Relaxed point defects in PtGe2Se6 (C2/m)

Each is one defect in a periodic cell, named by the atoms that it adds and removes. Nearby atoms may have rearranged, and its site needn't be the most stable one. Unless it was free, the lattice is the bulk crystal's, which may come from another functional.

One Se vacancy (Ge14Pt7Se41), relaxed in r2SCAN+D4:
62
Lattice="-9.4841 -1.8206 6.0535 -9.2575 -5.4619 -6.0238 -18.6283 -21.8476 -6.009" pbc="T T T"
Se -23.845 -23.65 -7.467
Se -20.675 -21.816 -7.464
Se -23.828 -20.002 -7.518
Se -20.668 -18.201 -7.48
Se -26.997 -21.857 -7.399
Se -17.598 -16.372 -7.347
Ge -31.16 -25.585 -6.051
Ge -21.79 -19.993 -6.053
Ge -21.773 -16.385 -6.069
Ge -34.224 -27.321 -5.965
Pt -27.999 -23.678 -6.01
Ge -24.874 -21.834 -5.998
Pt -18.633 -21.839 -6.019
Pt -18.631 -18.213 -6.014
Ge -15.494 -16.366 -5.939
Pt -18.618 -14.587 -5.925
Ge -15.337 -12.755 -5.491
Se -29.115 -21.824 -4.71
Se -19.674 -20.028 -4.653
Se -10.295 -7.278 -4.681
Se -29.08 -25.465 -4.638
Se -25.972 -23.62 -4.551
Se -25.999 -20.012 -4.6
Se -16.585 -18.244 -4.568
Se -19.7 -16.42 -4.635
Se -32.133 -23.636 -4.538
Se -22.818 -21.822 -4.517
Se -22.82 -18.21 -4.54
Se -13.383 -9.126 -4.549
Se -16.659 -14.726 -4.387
Se -16.662 -10.776 -4.376
Se -20.708 -18.32 -1.537
Se -14.561 -10.929 -1.49
Se -20.725 -10.801 -1.534
Se -14.552 -7.299 -1.458
Se -5.206 -5.377 -1.46
Se -23.951 -20.05 -1.44
Se -23.949 -16.467 -1.447
Se -20.872 -14.562 -1.395
Se -17.723 -12.733 -1.385
Se -11.367 -9.085 -1.413
Se -11.36 -5.529 -1.42
Se -27.088 -21.846 -1.344
Se -17.7 -9.079 -1.348
Se -8.325 -3.675 -1.305
Se -8.102 -7.292 -1.09
Ge -21.858 -16.647 -0.265
Ge -21.851 -12.487 -0.263
Pt -18.793 -14.558 -0.028
Ge -15.604 -12.74 0.019
Pt -18.739 -10.901 -0.011
Ge -12.494 -7.309 0.002
Ge -3.177 -1.731 -0.022
Ge -15.584 -9.095 0.052
Pt -9.359 -5.462 0.101
Ge -6.233 -3.669 0.111
Se -19.85 -12.747 1.31
Se -16.713 -10.931 1.447
Se -10.4 -7.298 1.443
Se -13.551 -9.121 1.506
Se -16.7 -7.287 1.469
Se -13.537 -5.466 1.51
